Relaxed point defects in Zr2Ti5N8 (C2/m)

Each is one defect in a periodic cell, named by the atoms that it adds and removes. Nearby atoms may have rearranged, and its site needn't be the most stable one. Unless it was free, the lattice is the bulk crystal's, which may come from another functional.

One interstitial He atom (HeN8Ti5Zr2), relaxed in r2SCAN with the lattice free:
16
Lattice="1.7654 0 -5.0427 0.0001 6.143 0.0001 5.2498 -9.2145 -0.0164" pbc="T T T"
Ti 6.96 -6.23 -5.024
He 6.961 -3.158 -5.024
Zr 4.335 -1.622 -5.016
Zr 4.336 1.449 -5.015
N 5.257 -6.23 -3.715
N 5.14 -3.158 -3.612
N 2.588 -1.724 -3.648
N 2.588 1.55 -3.649
Ti 3.415 -0.086 -2.593
Ti 6.078 -7.793 -2.503
Ti 6.078 -4.666 -2.503
Ti 3.491 -3.157 -2.396
N 1.766 -0.087 -1.377
N 4.318 -4.795 -1.341
N 4.318 -1.521 -1.34
N 1.649 2.985 -1.273
